Relaxed structures from a DFT study of a neutral Sb atom on Si's site in clean Si(001)-2×1, strained by −1.5% in its plane

They can include metastable forms and reference structures, such as a clean host or a free molecule. Learned potentials proposed many of the starting structures, and made any amorphous part.

A slab (H32SbSi223, net moment 1 μB), relaxed in r2SCAN+rVV10 with the first 64 atoms held:
256
Lattice="15.1441 0 0 0 15.1441 0 0 0 32.5" pbc="T T F"
H 1.122 1.893 6
H 2.664 1.893 6
H 4.908 1.893 6
H 6.45 1.893 6
H 8.694 1.893 6
H 10.236 1.893 6
H 12.48 1.893 6
H 14.022 1.893 6
H 1.122 5.679 6
H 2.664 5.679 6
H 4.908 5.679 6
H 6.45 5.679 6
H 8.694 5.679 6
H 10.236 5.679 6
H 12.48 5.679 6
H 14.022 5.679 6
H 1.122 9.465 6
H 2.664 9.465 6
H 4.908 9.465 6
H 6.45 9.465 6
H 8.694 9.465 6
H 10.236 9.465 6
H 12.48 9.465 6
H 14.022 9.465 6
H 1.122 13.251 6
H 2.664 13.251 6
H 4.908 13.251 6
H 6.45 13.251 6
H 8.694 13.251 6
H 10.236 13.251 6
H 12.48 13.251 6
H 14.022 13.251 6
Si 0 1.893 6.98
Si 3.786 1.893 6.98
Si 7.572 1.893 6.98
Si 11.358 1.893 6.98
Si 0 5.679 6.98
Si 3.786 5.679 6.98
Si 7.572 5.679 6.98
Si 11.358 5.679 6.98
Si 0 9.465 6.98
Si 3.786 9.465 6.98
Si 7.572 9.465 6.98
Si 11.358 9.465 6.98
Si 0 13.251 6.98
Si 3.786 13.251 6.98
Si 7.572 13.251 6.98
Si 11.358 13.251 6.98
Si 0 0 8.354
Si 3.786 0 8.354
Si 7.572 0 8.354
Si 11.358 0 8.354
Si 0 3.786 8.354
Si 3.786 3.786 8.354
Si 7.572 3.786 8.354
Si 11.358 3.786 8.354
Si 0 7.572 8.354
Si 3.786 7.572 8.354
Si 7.572 7.572 8.354
Si 11.358 7.572 8.354
Si 0 11.358 8.354
Si 3.786 11.358 8.354
Si 7.572 11.358 8.354
Si 11.358 11.358 8.354
Si 1.893 0 9.719
Si 5.679 0 9.73
Si 9.465 0 9.722
Si 13.251 0 9.73
Si 1.893 3.786 9.722
Si 5.679 3.785 9.73
Si 9.465 3.786 9.723
Si 13.251 3.785 9.73
Si 1.893 7.572 9.721
Si 5.679 7.572 9.73
Si 9.465 7.572 9.722
Si 13.251 7.572 9.73
Si 1.893 11.359 9.722
Si 5.679 11.359 9.73
Si 9.465 11.359 9.723
Si 13.251 11.359 9.73
Si 1.893 1.891 11.09
Si 5.68 1.893 11.108
Si 9.465 1.892 11.093
Si 13.251 1.893 11.108
Si 1.893 5.68 11.091
Si 5.679 5.679 11.106
Si 9.465 5.679 11.093
Si 13.251 5.679 11.106
Si 1.893 9.465 11.091
Si 5.679 9.465 11.106
Si 9.465 9.465 11.092
Si 13.251 9.465 11.106
Si 1.893 13.254 11.09
Si 5.68 13.252 11.107
Si 9.465 13.252 11.093
Si 13.25 13.251 11.107
Si 0.01 1.889 12.472
Si 3.776 1.89 12.471
Si 7.581 1.892 12.475
Si 11.349 1.892 12.475
Si 0.009 5.679 12.473
Si 3.777 5.679 12.473
Si 7.58 5.678 12.473
Si 11.35 5.679 12.473
Si 0.009 9.465 12.473
Si 3.777 9.465 12.473
Si 7.58 9.466 12.473
Si 11.35 9.466 12.473
Si 0.009 13.254 12.472
Si 3.776 13.255 12.472
Si 7.581 13.252 12.475
Si 11.349 13.253 12.475
Si 0.015 3.783 13.842
Si 3.764 3.783 13.842
Si 7.582 3.785 13.848
Si 11.341 3.786 13.848
Si 0.018 7.572 13.848
Si 3.775 7.572 13.847
Si 7.587 7.572 13.846
Si 11.351 7.572 13.847
Si 0.015 11.36 13.842
Si 3.764 11.362 13.842
Si 7.582 11.358 13.848
Si 11.341 11.359 13.848
Si 0.016 0 13.851
Si 3.777 0 13.851
Si 7.59 0 13.852
Si 11.348 0 13.852
Si 5.685 0 15.2
Si 13.255 0 15.201
Si 1.889 3.784 15.249
Si 5.669 3.777 15.187
Si 13.253 3.778 15.186
Si 5.683 7.572 15.194
Si 9.47 7.572 15.245
Si 13.256 7.572 15.197
Si 1.889 11.36 15.249
Si 5.669 11.368 15.187
Si 13.253 11.366 15.186
Si 1.897 0 15.252
Si 9.47 0 15.254
Si 9.461 3.784 15.252
Si 1.897 7.572 15.251
Si 9.46 11.36 15.252
Si 5.666 5.669 16.546
Si 13.264 5.668 16.548
Si 5.666 9.475 16.545
Si 13.264 9.476 16.548
Si 1.893 1.894 16.637
Si 5.679 1.894 16.564
Si 9.465 1.894 16.641
Si 13.253 1.896 16.562
Si 1.893 5.678 16.635
Si 9.465 5.683 16.633
Si 1.893 9.466 16.635
Si 9.465 9.461 16.634
Si 13.252 13.248 16.563
Si 1.893 13.25 16.636
Si 5.679 13.251 16.564
Si 9.465 13.25 16.641
Si 3.823 1.893 17.974
Si 7.533 1.893 17.977
Si 11.399 1.897 17.975
Si 15.106 1.893 17.975
Si 11.409 5.649 17.955
Si 3.823 5.675 17.974
Si 7.52 5.652 17.953
Si 15.107 5.675 17.975
Si 3.823 9.469 17.974
Si 7.52 9.493 17.954
Si 11.409 9.495 17.955
Si 15.107 9.469 17.975
Si 11.398 13.247 17.976
Si 3.823 13.251 17.974
Si 7.534 13.252 17.977
Si 15.106 13.251 17.975
Si 3.82 0 19.347
Si 11.4 0 19.342
Si 15.063 0 19.349
Si 3.807 7.572 19.344
Si 7.342 7.572 19.265
Si 11.538 7.572 19.263
Si 15.074 7.572 19.346
Si 7.494 0 19.354
Si 3.867 3.785 19.351
Si 7.533 3.783 19.361
Si 11.439 3.782 19.368
Si 15.108 3.785 19.351
Si 3.867 11.36 19.351
Si 7.533 11.361 19.361
Si 11.439 11.361 19.368
Si 15.108 11.36 19.352
Si 1.866 0.001 20.607
Si 9.45 0 20.598
Si 9.486 3.744 20.623
Si 1.919 3.785 20.608
Si 1.867 7.573 20.609
Si 1.92 11.361 20.608
Si 9.486 11.4 20.623
Sb 9.435 7.573 20.673
Si 5.647 0 20.833
Si 13.223 0 20.833
Si 5.704 3.781 20.843
Si 13.284 3.782 20.846
Si 5.704 11.363 20.843
Si 13.284 11.363 20.846
Si 5.608 7.572 20.86
Si 13.259 7.572 20.859
Si 1.891 1.893 21.96
Si 9.461 1.859 21.967
Si 1.896 5.678 21.956
Si 1.896 9.467 21.956
Si 1.892 13.253 21.961
Si 9.461 13.285 21.965
Si 9.47 5.486 22.144
Si 9.469 9.659 22.147
Si 5.68 1.887 22.253
Si 13.247 1.886 22.255
Si 5.68 5.668 22.262
Si 13.255 5.671 22.264
Si 5.68 9.475 22.262
Si 13.256 9.473 22.265
Si 5.68 13.256 22.253
Si 13.247 13.258 22.255
Si 0.1 1.778 23.513
Si 7.677 1.768 23.504
Si 3.683 2.004 23.509
Si 11.25 1.991 23.509
Si 3.68 5.564 23.514
Si 0.112 5.792 23.512
Si 0.113 9.351 23.511
Si 3.68 9.58 23.514
Si 3.684 13.14 23.511
Si 11.25 13.155 23.509
Si 0.1 13.365 23.513
Si 7.677 13.375 23.503
Si 11.3 5.577 23.589
Si 7.632 5.771 23.596
Si 7.63 9.37 23.597
Si 11.301 9.568 23.59
Si 2.798 0 24.255
Si 10.353 0.001 24.253
Si 0.99 3.781 24.257
Si 8.519 3.767 24.298
Si 2.801 7.572 24.26
Si 10.415 7.573 24.333
Si 0.991 11.361 24.255
Si 8.517 11.375 24.298
Si 0.586 -0.001 25.009
Si 8.145 -0.001 25.016
Si 3.202 3.782 25.009
Si 10.746 3.754 25.01
Si 0.589 7.571 25.011
Si 8.187 7.57 25.029
Si 3.203 11.361 25.01
Si 10.744 11.392 25.009

A slab (H32SbSi223, net moment 1 μB), relaxed in r2SCAN+rVV10 with the first 64 atoms held:
256
Lattice="15.1441 0 0 0 15.1441 0 0 0 32.5" pbc="T T F"
H 1.122 1.893 6
H 2.664 1.893 6
H 4.908 1.893 6
H 6.45 1.893 6
H 8.694 1.893 6
H 10.236 1.893 6
H 12.48 1.893 6
H 14.022 1.893 6
H 1.122 5.679 6
H 2.664 5.679 6
H 4.908 5.679 6
H 6.45 5.679 6
H 8.694 5.679 6
H 10.236 5.679 6
H 12.48 5.679 6
H 14.022 5.679 6
H 1.122 9.465 6
H 2.664 9.465 6
H 4.908 9.465 6
H 6.45 9.465 6
H 8.694 9.465 6
H 10.236 9.465 6
H 12.48 9.465 6
H 14.022 9.465 6
H 1.122 13.251 6
H 2.664 13.251 6
H 4.908 13.251 6
H 6.45 13.251 6
H 8.694 13.251 6
H 10.236 13.251 6
H 12.48 13.251 6
H 14.022 13.251 6
Si 0 1.893 6.98
Si 3.786 1.893 6.98
Si 7.572 1.893 6.98
Si 11.358 1.893 6.98
Si 0 5.679 6.98
Si 3.786 5.679 6.98
Si 7.572 5.679 6.98
Si 11.358 5.679 6.98
Si 0 9.465 6.98
Si 3.786 9.465 6.98
Si 7.572 9.465 6.98
Si 11.358 9.465 6.98
Si 0 13.251 6.98
Si 3.786 13.251 6.98
Si 7.572 13.251 6.98
Si 11.358 13.251 6.98
Si 0 0 8.354
Si 3.786 0 8.354
Si 7.572 0 8.354
Si 11.358 0 8.354
Si 0 3.786 8.354
Si 3.786 3.786 8.354
Si 7.572 3.786 8.354
Si 11.358 3.786 8.354
Si 0 7.572 8.354
Si 3.786 7.572 8.354
Si 7.572 7.572 8.354
Si 11.358 7.572 8.354
Si 0 11.358 8.354
Si 3.786 11.358 8.354
Si 7.572 11.358 8.354
Si 11.358 11.358 8.354
Si 1.893 3.785 9.723
Si 5.679 3.785 9.73
Si 9.465 3.785 9.722
Si 13.252 3.785 9.73
Si 1.893 7.573 9.723
Si 5.679 7.573 9.73
Si 9.465 7.573 9.722
Si 13.251 7.573 9.73
Si 1.892 11.361 9.721
Si 5.68 11.36 9.73
Si 9.465 11.36 9.723
Si 13.252 11.361 9.729
Si 1.892 15.141 9.721
Si 5.679 15.143 9.73
Si 9.465 15.142 9.723
Si 13.252 15.141 9.729
Si 1.888 1.889 11.089
Si 5.678 1.892 11.107
Si 9.466 1.891 11.093
Si 13.256 1.889 11.103
Si 1.891 5.679 11.093
Si 5.676 5.679 11.104
Si 9.468 5.679 11.091
Si 13.254 5.679 11.106
Si 1.888 9.469 11.089
Si 5.678 9.466 11.107
Si 9.466 9.467 11.093
Si 13.256 9.469 11.103
Si 1.893 13.251 11.096
Si 5.679 13.251 11.11
Si 9.465 13.251 11.097
Si 13.252 13.251 11.11
Si 0.008 1.89 12.477
Si 3.772 1.882 12.466
Si 7.58 1.888 12.474
Si 11.356 1.882 12.466
Si 0.008 5.679 12.478
Si 3.776 5.679 12.473
Si 7.58 5.679 12.468
Si 11.352 5.679 12.473
Si 0.008 9.468 12.477
Si 3.771 9.476 12.466
Si 7.58 9.47 12.474
Si 11.356 9.476 12.466
Si 0.008 13.251 12.478
Si 3.778 13.251 12.479
Si 7.58 13.251 12.478
Si 11.35 13.251 12.478
Si 3.752 3.775 13.834
Si 7.582 3.787 13.842
Si 11.36 3.775 13.833
Si 3.759 7.583 13.834
Si 7.589 7.57 13.842
Si 11.367 7.583 13.833
Si 0.017 -0.001 13.854
Si 3.774 -0.001 13.855
Si 7.588 -0.001 13.855
Si 11.351 -0.001 13.854
Si 0.01 3.784 13.851
Si 0.017 7.574 13.851
Si 0.01 11.359 13.854
Si 3.767 11.36 13.855
Si 7.581 11.359 13.856
Si 11.344 11.359 13.854
Si 9.476 3.75 15.223
Si 5.661 3.75 15.171
Si 13.251 3.781 15.203
Si 5.67 7.608 15.17
Si 9.484 7.607 15.224
Si 13.259 7.577 15.204
Si 5.674 11.362 15.204
Si 13.249 11.361 15.204
Si 5.683 15.141 15.203
Si 13.257 15.142 15.205
Si 1.886 3.782 15.257
Si 1.894 7.576 15.257
Si 1.888 11.361 15.257
Si 9.461 11.362 15.255
Si 1.896 15.142 15.257
Si 9.47 15.14 15.255
Si 5.519 5.679 16.458
Si 9.623 5.678 16.532
Si 1.889 1.89 16.644
Si 5.669 1.886 16.577
Si 9.474 1.885 16.649
Si 13.254 1.89 16.569
Si 1.874 5.679 16.639
Si 13.27 5.679 16.563
Si 1.889 9.468 16.644
Si 5.669 9.472 16.575
Si 9.474 9.472 16.649
Si 13.255 9.469 16.569
Si 1.892 13.251 16.646
Si 5.677 13.252 16.575
Si 9.467 13.251 16.647
Si 13.252 13.251 16.573
Si 7.534 1.849 17.976
Si 3.816 1.886 17.987
Si 11.403 1.886 17.985
Si 15.106 1.89 17.986
Si 3.782 5.678 18.001
Sb 7.533 5.678 17.995
Si 11.44 5.678 18.001
Si 15.106 5.681 17.991
Si 3.816 9.474 17.987
Si 7.533 9.506 17.975
Si 11.403 9.475 17.984
Si 15.106 9.467 17.986
Si 11.397 13.25 17.985
Si 3.822 13.251 17.985
Si 7.535 13.252 17.984
Si 15.106 13.252 17.985
Si 15.064 -0.001 19.364
Si 3.861 3.776 19.365
Si 11.442 3.774 19.364
Si 15.109 3.783 19.359
Si 3.817 7.583 19.361
Si 11.4 7.583 19.356
Si 15.066 7.576 19.364
Si 3.863 11.363 19.367
Si 7.538 11.377 19.372
Si 11.436 11.362 19.368
Si 15.108 11.36 19.36
Si 3.818 15.14 19.365
Si 7.494 15.125 19.378
Si 11.393 15.14 19.362
Si 7.545 3.619 19.49
Si 7.498 7.737 19.492
Si 1.866 0 20.627
Si 1.913 3.785 20.627
Si 1.868 7.575 20.629
Si 1.914 11.36 20.625
Si 9.491 11.358 20.632
Si 9.447 15.14 20.632
Si 9.527 3.768 20.674
Si 9.481 7.585 20.667
Si 13.221 0 20.847
Si 13.281 11.359 20.848
Si 5.672 3.77 20.892
Si 13.284 3.785 20.851
Si 5.611 7.59 20.894
Si 13.224 7.575 20.85
Si 5.703 11.362 20.854
Si 5.643 15.141 20.856
Si 1.893 1.892 21.978
Si 9.476 1.868 22.012
Si 1.894 5.68 21.973
Si 9.46 5.678 21.995
Si 1.895 9.47 21.978
Si 9.479 9.482 22.007
Si 9.464 13.248 21.981
Si 1.889 13.251 21.976
Si 5.666 1.873 22.294
Si 13.249 1.89 22.264
Si 5.681 5.679 22.284
Si 13.248 5.681 22.26
Si 5.669 9.487 22.293
Si 13.249 9.469 22.265
Si 5.675 13.251 22.272
Si 13.245 13.252 22.26
Si 0.1 1.78 23.521
Si 7.673 1.776 23.539
Si 3.669 2 23.541
Si 11.27 2 23.548
Si 3.675 5.569 23.528
Si 11.257 5.577 23.527
Si 0.101 5.789 23.516
Si 7.677 5.789 23.539
Si 0.102 9.353 23.519
Si 7.677 9.358 23.535
Si 3.671 9.59 23.542
Si 11.267 9.588 23.546
Si 3.675 13.141 23.528
Si 11.253 13.144 23.522
Si 0.095 13.361 23.518
Si 7.675 13.362 23.526
Si 10.378 0 24.279
Si 0.978 3.784 24.267
Si 8.551 3.781 24.278
Si 2.799 7.577 24.275
Si 10.382 7.582 24.277
Si 0.976 11.36 24.269
Si 8.556 11.362 24.278
Si 2.785 15.14 24.278
Si 3.189 3.79 25.025
Si 10.765 3.795 25.016
Si 0.584 7.57 25.01
Si 8.168 7.575 25.024
Si 3.183 11.369 25.032
Si 10.769 11.374 25.028
Si 0.571 15.14 25.015
Si 8.164 15.136 25.027

A slab (H32SbSi223, net moment 1 μB), relaxed in r2SCAN+rVV10 with the first 64 atoms held:
256
Lattice="15.1441 0 0 0 15.1441 0 0 0 32.5" pbc="T T F"
H 1.122 1.893 6
H 2.664 1.893 6
H 4.908 1.893 6
H 6.45 1.893 6
H 8.694 1.893 6
H 10.236 1.893 6
H 12.48 1.893 6
H 14.022 1.893 6
H 1.122 5.679 6
H 2.664 5.679 6
H 4.908 5.679 6
H 6.45 5.679 6
H 8.694 5.679 6
H 10.236 5.679 6
H 12.48 5.679 6
H 14.022 5.679 6
H 1.122 9.465 6
H 2.664 9.465 6
H 4.908 9.465 6
H 6.45 9.465 6
H 8.694 9.465 6
H 10.236 9.465 6
H 12.48 9.465 6
H 14.022 9.465 6
H 1.122 13.251 6
H 2.664 13.251 6
H 4.908 13.251 6
H 6.45 13.251 6
H 8.694 13.251 6
H 10.236 13.251 6
H 12.48 13.251 6
H 14.022 13.251 6
Si 0 1.893 6.98
Si 3.786 1.893 6.98
Si 7.572 1.893 6.98
Si 11.358 1.893 6.98
Si 0 5.679 6.98
Si 3.786 5.679 6.98
Si 7.572 5.679 6.98
Si 11.358 5.679 6.98
Si 0 9.465 6.98
Si 3.786 9.465 6.98
Si 7.572 9.465 6.98
Si 11.358 9.465 6.98
Si 0 13.251 6.98
Si 3.786 13.251 6.98
Si 7.572 13.251 6.98
Si 11.358 13.251 6.98
Si 0 0 8.354
Si 3.786 0 8.354
Si 7.572 0 8.354
Si 11.358 0 8.354
Si 0 3.786 8.354
Si 3.786 3.786 8.354
Si 7.572 3.786 8.354
Si 11.358 3.786 8.354
Si 0 7.572 8.354
Si 3.786 7.572 8.354
Si 7.572 7.572 8.354
Si 11.358 7.572 8.354
Si 0 11.358 8.354
Si 3.786 11.358 8.354
Si 7.572 11.358 8.354
Si 11.358 11.358 8.354
Si 1.893 0 9.725
Si 5.678 0 9.731
Si 9.466 0 9.724
Si 13.251 0 9.732
Si 1.893 3.784 9.726
Si 5.674 3.769 9.722
Si 9.47 3.769 9.715
Si 13.251 3.784 9.734
Si 1.893 7.572 9.727
Si 5.681 7.572 9.728
Si 9.463 7.572 9.721
Si 13.251 7.572 9.734
Si 1.893 11.36 9.726
Si 5.674 11.375 9.722
Si 9.47 11.375 9.715
Si 13.251 11.36 9.734
Si 1.891 1.892 11.098
Si 5.676 1.888 11.116
Si 9.469 1.888 11.103
Si 13.253 1.891 11.112
Si 1.888 5.678 11.097
Si 5.644 5.666 11.086
Si 9.5 5.666 11.073
Si 13.255 5.678 11.112
Si 1.888 9.466 11.097
Si 5.644 9.479 11.086
Si 9.5 9.478 11.073
Si 13.255 9.466 11.112
Si 1.891 13.253 11.099
Si 5.675 13.257 11.116
Si 9.469 13.257 11.103
Si 13.253 13.253 11.112
Si 7.579 5.521 12.377
Si 7.579 9.623 12.376
Si 0.008 1.891 12.484
Si 3.774 1.889 12.483
Si 7.58 1.873 12.48
Si 11.354 1.889 12.483
Si 0.008 5.677 12.487
Si 3.768 5.669 12.489
Si 11.359 5.669 12.491
Si 0.008 9.467 12.487
Si 3.768 9.476 12.489
Si 11.359 9.475 12.49
Si 0.008 13.253 12.484
Si 3.774 13.256 12.483
Si 7.58 13.271 12.481
Si 11.354 13.256 12.483
Si 0.017 0 13.861
Si 3.774 0 13.864
Si 7.589 0 13.872
Si 11.352 0 13.864
Si 7.582 3.742 13.88
Si 0.01 3.783 13.861
Si 3.761 3.777 13.863
Si 11.35 3.777 13.864
Si 0.017 7.572 13.859
Si 3.732 7.572 13.85
Sb 7.591 7.572 13.875
Si 11.393 7.572 13.853
Si 0.01 11.361 13.861
Si 3.761 11.367 13.864
Si 7.582 11.402 13.88
Si 11.35 11.367 13.864
Si 5.679 0 15.215
Si 13.258 0 15.214
Si 5.664 3.778 15.213
Si 13.252 3.782 15.217
Si 13.277 7.572 15.225
Si 5.664 11.366 15.213
Si 13.252 11.361 15.217
Si 1.895 0 15.267
Si 9.474 0 15.268
Si 1.884 3.783 15.27
Si 9.473 3.779 15.267
Si 1.877 7.572 15.278
Si 5.518 7.572 15.338
Si 1.884 11.361 15.27
Si 9.473 11.365 15.267
Si 9.638 7.572 15.394
Si 5.677 1.889 16.586
Si 13.253 1.89 16.583
Si 5.664 5.641 16.62
Si 13.256 5.673 16.584
Si 5.664 9.503 16.62
Si 13.256 9.471 16.584
Si 5.677 13.255 16.586
Si 13.253 13.254 16.582
Si 1.891 1.89 16.657
Si 9.468 1.889 16.661
Si 9.483 5.641 16.696
Si 1.89 5.674 16.657
Si 1.89 9.47 16.658
Si 9.483 9.503 16.696
Si 1.891 13.254 16.656
Si 9.468 13.255 16.66
Si 3.82 1.893 17.997
Si 7.535 1.891 17.995
Si 11.401 1.893 17.997
Si 15.106 1.891 17.997
Si 3.805 5.666 18.019
Si 7.535 5.681 18.01
Si 11.418 5.666 18.019
Si 15.107 5.677 18
Si 3.805 9.479 18.02
Si 7.535 9.463 18.01
Si 11.418 9.479 18.02
Si 15.107 9.467 18.001
Si 3.82 13.252 17.996
Si 7.535 13.253 17.994
Si 11.4 13.251 17.997
Si 15.107 13.253 17.996
Si 3.819 0 19.371
Si 7.494 0 19.374
Si 11.394 0 19.371
Si 15.066 0 19.375
Si 3.857 3.774 19.389
Si 7.539 3.78 19.374
Si 11.446 3.774 19.39
Si 15.11 3.782 19.372
Si 3.819 7.572 19.376
Si 7.495 7.572 19.386
Si 11.397 7.572 19.377
Si 15.066 7.572 19.375
Si 3.857 11.371 19.389
Si 7.539 11.364 19.374
Si 11.446 11.371 19.39
Si 15.11 11.362 19.372
Si 1.869 0.001 20.636
Si 9.443 -0.001 20.633
Si 1.91 3.782 20.644
Si 9.49 3.784 20.637
Si 1.868 7.573 20.639
Si 9.447 7.572 20.639
Si 1.91 11.364 20.644
Si 9.49 11.359 20.638
Si 5.649 0 20.856
Si 13.223 0 20.859
Si 5.709 3.784 20.861
Si 13.289 3.781 20.868
Si 5.647 7.572 20.863
Si 13.226 7.572 20.862
Si 5.709 11.36 20.86
Si 13.289 11.363 20.868
Si 1.889 1.889 21.992
Si 9.465 1.89 21.985
Si 1.892 5.679 21.986
Si 9.466 5.677 21.985
Si 1.892 9.467 21.987
Si 9.466 9.466 21.986
Si 1.89 13.256 21.99
Si 9.465 13.253 21.984
Si 5.68 1.891 22.272
Si 13.255 1.888 22.278
Si 5.68 5.678 22.273
Si 13.254 5.678 22.274
Si 5.68 9.467 22.272
Si 13.254 9.466 22.274
Si 5.68 13.254 22.272
Si 13.255 13.256 22.278
Si 0.104 1.776 23.54
Si 7.675 1.78 23.529
Si 3.684 2.004 23.53
Si 11.255 2.004 23.529
Si 3.683 5.567 23.529
Si 11.256 5.569 23.529
Si 0.105 5.789 23.533
Si 7.676 5.79 23.529
Si 0.105 9.353 23.533
Si 7.676 9.354 23.529
Si 3.684 9.578 23.529
Si 11.256 9.577 23.53
Si 3.684 13.141 23.53
Si 11.255 13.142 23.528
Si 0.104 13.366 23.539
Si 7.675 13.364 23.529
Si 2.806 0.001 24.278
Si 10.372 0.001 24.274
Si 0.983 3.783 24.277
Si 8.555 3.785 24.272
Si 2.806 7.573 24.275
Si 10.375 7.573 24.273
Si 0.985 11.358 24.276
Si 8.554 11.359 24.273
Si 0.596 -0.001 25.035
Si 8.161 0 25.023
Si 3.197 3.786 25.021
Si 10.767 3.787 25.019
Si 0.595 7.571 25.024
Si 8.162 7.572 25.021
Si 3.198 11.359 25.021
Si 10.767 11.36 25.019
